Relaxed structures from a DFT study of Cu(dmap) adsorbed on Al-terminated θ-CuAl2(001)

They can include metastable forms and reference structures, such as a clean host or a free molecule. Learned potentials proposed many of the starting structures, and made any amorphous part.

A slab (Al64C5Cu25H12NO), relaxed in rev-vdW-DF2 with the first 48 atoms held:
108
Lattice="12.0884 0 0 0 12.0884 0 0 0 25" pbc="T T F"
Al 3.979 0.957 6
Al 10.023 0.957 6
Al 0.957 2.065 6
Al 7.001 2.065 6
Al 5.088 3.979 6
Al 11.132 3.979 6
Al 2.065 5.088 6
Al 8.11 5.088 6
Al 3.979 7.001 6
Al 10.023 7.001 6
Al 0.957 8.11 6
Al 7.001 8.11 6
Al 5.088 10.023 6
Al 11.132 10.023 6
Al 2.065 11.132 6
Al 8.11 11.132 6
Cu 0 0 7.218
Cu 6.044 0 7.218
Cu 3.022 3.022 7.218
Cu 9.066 3.022 7.218
Cu 0 6.044 7.218
Cu 6.044 6.044 7.218
Cu 3.022 9.066 7.218
Cu 9.066 9.066 7.218
Al 2.065 0.957 8.435
Al 8.11 0.957 8.435
Al 5.088 2.065 8.435
Al 11.132 2.065 8.435
Al 0.957 3.979 8.435
Al 7.001 3.979 8.435
Al 3.979 5.088 8.435
Al 10.023 5.088 8.435
Al 2.065 7.001 8.435
Al 8.11 7.001 8.435
Al 5.088 8.11 8.435
Al 11.132 8.11 8.435
Al 0.957 10.023 8.435
Al 7.001 10.023 8.435
Al 3.979 11.132 8.435
Al 10.023 11.132 8.435
Cu 0 0 9.653
Cu 6.044 0 9.653
Cu 3.022 3.022 9.653
Cu 9.066 3.022 9.653
Cu 0 6.044 9.653
Cu 6.044 6.044 9.653
Cu 3.022 9.066 9.653
Cu 9.066 9.066 9.653
Al 6.965 8.148 10.741
Al 3.963 0.943 10.806
Al 10.022 0.946 10.832
Al 6.975 2.042 10.825
Al 0.946 2.057 10.826
Al 5.087 3.958 10.82
Al 11.17 3.952 10.763
Al 2.068 5.099 10.832
Al 8.11 5.122 10.84
Al 3.97 6.98 10.825
Al 0.966 8.124 10.816
Al 5.092 10.025 10.837
Al 11.157 10.023 10.807
Al 2.075 11.146 10.812
Al 8.122 11.149 10.826
Al 10.014 6.987 10.856
Cu 9.048 3.038 12.019
Cu 12.077 0.018 12.124
Cu 2.994 3.019 12.112
Cu 6.048 6.004 12.136
Cu 3.052 9.065 12.127
Cu 9.102 9.065 12.118
Cu 6.051 12.069 12.133
Cu 12.078 6.054 12.151
Al 11.289 8.255 13.038
Al 2.06 0.951 13.131
Al 6.865 3.837 13.09
Al 0.88 3.906 13.085
Al 10.065 5.038 13.096
Al 3.943 5.087 13.124
Al 2.114 6.97 13.111
Al 7.995 7.122 13.075
Al 5.148 8.123 13.099
Al 7.011 9.99 13.116
Al 3.929 11.186 13.101
Al 9.99 11.172 13.096
Al 8.082 0.935 13.239
Al 5 1.99 13.158
Al 1.035 10.099 13.167
Al 11.091 2.022 13.255
Cu 9 3.027 14.348
O 9.044 6.139 14.286
C 9.215 6.186 15.726
H 9.35 8.346 15.718
H 10.295 6.045 15.917
H 7.372 5.122 16.015
H 7.717 7.722 16.084
C 8.796 7.554 16.243
N 8.886 3.687 16.28
H 10.971 4.104 16.418
C 8.4 5.089 16.414
H 6.925 2.908 16.472
H 8.232 1.764 16.876
H 10.491 2.467 16.897
C 10.202 3.524 16.942
C 7.903 2.808 16.961
H 9.004 7.64 17.32
H 8.353 5.329 17.496
H 7.816 3.083 18.03
H 10.144 3.846 18

A slab (Al64C5Cu25H12NO), relaxed in rev-vdW-DF2 with the first 48 atoms held:
108
Lattice="12.0884 0 0 0 12.0884 0 0 0 25" pbc="T T F"
Al 3.979 0.957 6
Al 10.023 0.957 6
Al 0.957 2.065 6
Al 7.001 2.065 6
Al 5.088 3.979 6
Al 11.132 3.979 6
Al 2.065 5.088 6
Al 8.11 5.088 6
Al 3.979 7.001 6
Al 10.023 7.001 6
Al 0.957 8.11 6
Al 7.001 8.11 6
Al 5.088 10.023 6
Al 11.132 10.023 6
Al 2.065 11.132 6
Al 8.11 11.132 6
Cu 0 0 7.218
Cu 6.044 0 7.218
Cu 3.022 3.022 7.218
Cu 9.066 3.022 7.218
Cu 0 6.044 7.218
Cu 6.044 6.044 7.218
Cu 3.022 9.066 7.218
Cu 9.066 9.066 7.218
Al 2.065 0.957 8.435
Al 8.11 0.957 8.435
Al 5.088 2.065 8.435
Al 11.132 2.065 8.435
Al 0.957 3.979 8.435
Al 7.001 3.979 8.435
Al 3.979 5.088 8.435
Al 10.023 5.088 8.435
Al 2.065 7.001 8.435
Al 8.11 7.001 8.435
Al 5.088 8.11 8.435
Al 11.132 8.11 8.435
Al 0.957 10.023 8.435
Al 7.001 10.023 8.435
Al 3.979 11.132 8.435
Al 10.023 11.132 8.435
Cu 0 0 9.653
Cu 6.044 0 9.653
Cu 3.022 3.022 9.653
Cu 9.066 3.022 9.653
Cu 0 6.044 9.653
Cu 6.044 6.044 9.653
Cu 3.022 9.066 9.653
Cu 9.066 9.066 9.653
Al 8.151 11.176 10.739
Al 3.951 0.953 10.807
Al 10.022 0.961 10.838
Al 0.947 2.079 10.813
Al 6.993 2.084 10.827
Al 5.093 3.962 10.824
Al 11.147 3.966 10.807
Al 2.074 5.082 10.827
Al 8.133 5.062 10.829
Al 3.942 6.981 10.77
Al 10.018 6.982 10.824
Al 0.951 8.123 10.829
Al 6.999 8.136 10.83
Al 11.137 10.004 10.828
Al 2.058 11.145 10.818
Al 5.093 10.003 10.855
Cu 6.056 6.058 12.02
Cu 6.007 0.006 12.11
Cu 3.031 3.034 12.121
Cu 9.065 3.002 12.131
Cu 0.019 6.044 12.111
Cu 9.053 9.025 12.146
Cu 3.037 9.076 12.149
Cu 12.061 12.085 12.128
Al 7.045 10.099 13.003
Al 3.839 11.266 13.05
Al 8.097 0.926 13.117
Al 5.124 2.11 13.093
Al 11.188 2.121 13.1
Al 0.964 3.978 13.131
Al 8.225 6.857 13.106
Al 2.113 6.952 13.098
Al 11.17 8.119 13.12
Al 0.917 9.995 13.113
Al 9.953 11.149 13.099
Al 2 1.017 13.159
Al 10.098 5.021 13.152
Al 3.984 5.066 13.202
Al 5.011 8.03 13.155
Al 7.045 3.95 13.254
Cu 6.088 6.011 14.345
O 6.029 9.192 14.308
H 7.534 8.68 15.637
C 6.487 9.036 15.681
H 7.023 11.136 15.776
H 4.574 8.158 16.125
N 5.977 6.594 16.292
H 3.955 5.978 16.442
C 5.622 8.033 16.445
C 6.439 10.402 16.353
H 5.402 10.765 16.417
H 8.08 6.865 16.496
H 5.158 4.724 16.845
H 7.486 5.236 16.869
C 4.914 5.789 16.943
C 7.264 6.306 16.97
H 6.864 10.348 17.366
H 5.67 8.282 17.525
H 4.835 6.053 18.015
H 7.2 6.574 18.042

A slab (Al64C5Cu25H12NO), relaxed in rev-vdW-DF2 with the first 48 atoms held:
108
Lattice="12.0884 0 0 0 12.0884 0 0 0 25" pbc="T T F"
Al 3.979 0.957 6
Al 10.023 0.957 6
Al 0.957 2.065 6
Al 7.001 2.065 6
Al 5.088 3.979 6
Al 11.132 3.979 6
Al 2.065 5.088 6
Al 8.11 5.088 6
Al 3.979 7.001 6
Al 10.023 7.001 6
Al 0.957 8.11 6
Al 7.001 8.11 6
Al 5.088 10.023 6
Al 11.132 10.023 6
Al 2.065 11.132 6
Al 8.11 11.132 6
Cu 0 0 7.218
Cu 6.044 0 7.218
Cu 3.022 3.022 7.218
Cu 9.066 3.022 7.218
Cu 0 6.044 7.218
Cu 6.044 6.044 7.218
Cu 3.022 9.066 7.218
Cu 9.066 9.066 7.218
Al 2.065 0.957 8.435
Al 8.11 0.957 8.435
Al 5.088 2.065 8.435
Al 11.132 2.065 8.435
Al 0.957 3.979 8.435
Al 7.001 3.979 8.435
Al 3.979 5.088 8.435
Al 10.023 5.088 8.435
Al 2.065 7.001 8.435
Al 8.11 7.001 8.435
Al 5.088 8.11 8.435
Al 11.132 8.11 8.435
Al 0.957 10.023 8.435
Al 7.001 10.023 8.435
Al 3.979 11.132 8.435
Al 10.023 11.132 8.435
Cu 0 0 9.653
Cu 6.044 0 9.653
Cu 3.022 3.022 9.653
Cu 9.066 3.022 9.653
Cu 0 6.044 9.653
Cu 6.044 6.044 9.653
Cu 3.022 9.066 9.653
Cu 9.066 9.066 9.653
Al 6.957 2.107 10.74
Al 3.961 0.949 10.827
Al 9.997 0.955 10.83
Al 0.982 2.088 10.829
Al 5.083 3.978 10.838
Al 11.151 3.973 10.825
Al 2.078 5.102 10.807
Al 8.129 5.093 10.828
Al 3.965 6.991 10.813
Al 10.009 6.995 10.829
Al 0.962 8.117 10.827
Al 6.988 8.102 10.818
Al 5.092 9.995 10.807
Al 11.152 9.986 10.77
Al 2.083 11.137 10.823
Al 8.13 11.138 10.856
Cu 12.075 0.011 12.02
Cu 3.043 3.02 12.131
Cu 9.109 3.008 12.146
Cu 6.048 6.016 12.128
Cu 0 6.063 12.111
Cu 3.011 9.075 12.121
Cu 9.057 9.081 12.149
Cu 6.038 12.052 12.11
Al 8.033 1.002 13.005
Al 5.12 2.054 13.116
Al 11.277 2.179 13.107
Al 6.985 3.909 13.099
Al 3.923 5.144 13.1
Al 10.014 5.126 13.12
Al 2.067 7.008 13.131
Al 8.137 6.961 13.113
Al 11.179 8.156 13.098
Al 6.867 9.884 13.051
Al 3.935 11.167 13.093
Al 1.024 4.054 13.152
Al 5.028 8.044 13.159
Al 0.978 10.024 13.198
Al 10.101 11.058 13.153
Al 2.094 0.999 13.254
Cu 0.036 0.038 14.344
O 8.941 12.074 14.309
H 9.494 1.492 15.621
C 9.113 0.454 15.677
H 7.027 1.041 15.778
H 9.962 10.615 16.12
N 11.545 11.997 16.292
C 7.749 0.444 16.355
H 0.044 9.965 16.419
H 7.362 11.504 16.43
C 10.101 11.661 16.443
H 11.302 2.012 16.523
H 1.316 11.145 16.831
H 0.836 1.392 16.881
C 0.247 10.915 16.929
C 11.852 1.183 16.984
H 7.819 0.875 17.365
H 9.852 11.71 17.522
H 12.073 10.828 18.001
H 11.589 1.11 18.057

A slab (Al64C5Cu25H12NO), relaxed in rev-vdW-DF2 with the first 48 atoms held:
108
Lattice="12.0884 0 0 0 12.0884 0 0 0 25" pbc="T T F"
Al 3.979 0.957 6
Al 10.023 0.957 6
Al 0.957 2.065 6
Al 7.001 2.065 6
Al 5.088 3.979 6
Al 11.132 3.979 6
Al 2.065 5.088 6
Al 8.11 5.088 6
Al 3.979 7.001 6
Al 10.023 7.001 6
Al 0.957 8.11 6
Al 7.001 8.11 6
Al 5.088 10.023 6
Al 11.132 10.023 6
Al 2.065 11.132 6
Al 8.11 11.132 6
Cu 0 0 7.218
Cu 6.044 0 7.218
Cu 3.022 3.022 7.218
Cu 9.066 3.022 7.218
Cu 0 6.044 7.218
Cu 6.044 6.044 7.218
Cu 3.022 9.066 7.218
Cu 9.066 9.066 7.218
Al 2.065 0.957 8.435
Al 8.11 0.957 8.435
Al 5.088 2.065 8.435
Al 11.132 2.065 8.435
Al 0.957 3.979 8.435
Al 7.001 3.979 8.435
Al 3.979 5.088 8.435
Al 10.023 5.088 8.435
Al 2.065 7.001 8.435
Al 8.11 7.001 8.435
Al 5.088 8.11 8.435
Al 11.132 8.11 8.435
Al 0.957 10.023 8.435
Al 7.001 10.023 8.435
Al 3.979 11.132 8.435
Al 10.023 11.132 8.435
Cu 0 0 9.653
Cu 6.044 0 9.653
Cu 3.022 3.022 9.653
Cu 9.066 3.022 9.653
Cu 0 6.044 9.653
Cu 6.044 6.044 9.653
Cu 3.022 9.066 9.653
Cu 9.066 9.066 9.653
Al 10.049 0.938 10.741
Al 8.131 11.108 10.745
Al 4 0.958 10.808
Al 0.936 2.086 10.805
Al 5.093 3.968 10.804
Al 11.117 3.971 10.827
Al 2.067 5.113 10.815
Al 8.111 5.069 10.807
Al 3.953 7 10.813
Al 9.993 6.968 10.799
Al 0.942 8.127 10.819
Al 6.981 8.125 10.802
Al 5.098 10.035 10.823
Al 11.139 10.014 10.769
Al 2.099 11.164 10.798
Al 6.977 2.087 10.88
Cu 2.968 3.063 12.087
Cu 12.081 6.038 12.111
Cu 6 6.095 12.085
Cu 9.072 9.042 12.129
Cu 3.028 9.078 12.107
Cu 0.016 12.084 12.126
Cu 6.148 0.049 12.24
Cu 9.012 2.937 12.233
Al 8.604 0.492 12.896
Al 11.257 2.173 13.044
Al 6.879 9.871 13.024
Al 2.108 0.956 13.101
Al 4.887 2.12 13.149
Al 6.92 4.159 13.123
Al 3.938 5.126 13.112
Al 9.987 5.097 13.123
Al 2.086 6.986 13.117
Al 8.107 6.952 13.102
Al 11.174 8.032 13.107
Al 1.049 10 13.122
Al 3.974 11.172 13.116
Al 0.973 4.04 13.168
Al 5.005 8.074 13.181
Al 10.569 10.592 13.362
Cu 7.105 1.952 13.94
O 9.49 11.725 14.36
H 7.871 11.07 15.481
C 8.861 11.534 15.658
N 7.49 1.581 16.002
H 9.856 9.634 15.963
H 9.586 1.414 16.085
H 6.122 12.04 16.058
H 8.491 3.437 16.197
C 8.707 0.802 16.345
H 5.413 1.548 16.367
H 6.722 3.504 16.43
C 9.716 10.591 16.488
C 6.29 0.915 16.555
C 7.627 2.915 16.63
H 10.707 11.031 16.684
H 8.715 0.648 17.443
H 9.228 10.38 17.451
H 6.402 0.757 17.646
H 7.766 2.816 17.725

A slab (Al64C5Cu25H12NO), relaxed in rev-vdW-DF2 with the first 48 atoms held:
108
Lattice="12.0884 0 0 0 12.0884 0 0 0 25" pbc="T T F"
Al 3.979 0.957 6
Al 10.023 0.957 6
Al 0.957 2.065 6
Al 7.001 2.065 6
Al 5.088 3.979 6
Al 11.132 3.979 6
Al 2.065 5.088 6
Al 8.11 5.088 6
Al 3.979 7.001 6
Al 10.023 7.001 6
Al 0.957 8.11 6
Al 7.001 8.11 6
Al 5.088 10.023 6
Al 11.132 10.023 6
Al 2.065 11.132 6
Al 8.11 11.132 6
Cu 0 0 7.218
Cu 6.044 0 7.218
Cu 3.022 3.022 7.218
Cu 9.066 3.022 7.218
Cu 0 6.044 7.218
Cu 6.044 6.044 7.218
Cu 3.022 9.066 7.218
Cu 9.066 9.066 7.218
Al 2.065 0.957 8.435
Al 8.11 0.957 8.435
Al 5.088 2.065 8.435
Al 11.132 2.065 8.435
Al 0.957 3.979 8.435
Al 7.001 3.979 8.435
Al 3.979 5.088 8.435
Al 10.023 5.088 8.435
Al 2.065 7.001 8.435
Al 8.11 7.001 8.435
Al 5.088 8.11 8.435
Al 11.132 8.11 8.435
Al 0.957 10.023 8.435
Al 7.001 10.023 8.435
Al 3.979 11.132 8.435
Al 10.023 11.132 8.435
Cu 0 0 9.653
Cu 6.044 0 9.653
Cu 3.022 3.022 9.653
Cu 9.066 3.022 9.653
Cu 0 6.044 9.653
Cu 6.044 6.044 9.653
Cu 3.022 9.066 9.653
Cu 9.066 9.066 9.653
Al 3.969 0.94 10.825
Al 10.018 0.936 10.811
Al 0.946 2.071 10.818
Al 6.992 2.075 10.819
Al 5.095 3.965 10.827
Al 11.137 3.966 10.821
Al 2.058 5.095 10.827
Al 8.12 5.118 10.798
Al 3.947 6.989 10.806
Al 0.947 8.114 10.799
Al 6.989 8.105 10.817
Al 5.098 10.014 10.811
Al 11.159 10.004 10.814
Al 2.07 11.132 10.829
Al 8.117 11.137 10.822
Al 10.036 7.001 10.881
Cu 3.026 3.021 12.133
Cu 9.066 3.015 12.107
Cu 6.002 6.038 12.112
Cu 12.059 6.03 12.141
Cu 9.111 9.031 12.074
Cu 3.026 9.071 12.104
Cu 0.009 12.076 12.122
Cu 6.062 12.078 12.137
Al 2.109 0.914 13.105
Al 8.169 0.922 13.09
Al 5.156 2.118 13.093
Al 11.133 2.055 13.122
Al 0.902 3.915 13.102
Al 7.004 3.99 13.122
Al 9.898 5.134 13.071
Al 3.882 5.161 13.088
Al 2.027 7.033 13.139
Al 5.08 8.12 13.101
Al 0.9 9.941 13.074
Al 6.953 9.98 13.133
Al 3.966 11.145 13.117
Al 10.036 11.132 13.146
Al 7.993 6.996 13.219
Al 11.205 8.03 13.37
Cu 8.882 9.143 14.448
O 10.551 7.841 15.036
H 11.556 9.241 16.194
H 0.692 7.084 16.335
C 10.989 8.29 16.305
H 8.651 11.627 16.279
H 10.318 11.035 16.438
N 8.819 9.53 16.497
H 6.791 10.12 16.553
H 7.069 8.372 16.768
C 9.29 10.9 16.797
C 11.89 7.252 16.959
C 7.446 9.372 17.02
H 11.357 6.294 17.059
C 9.723 8.529 17.128
H 9.177 7.573 17.175
H 9.257 11.088 17.888
H 0.137 7.584 17.954
H 7.427 9.508 18.119
H 9.966 8.846 18.162
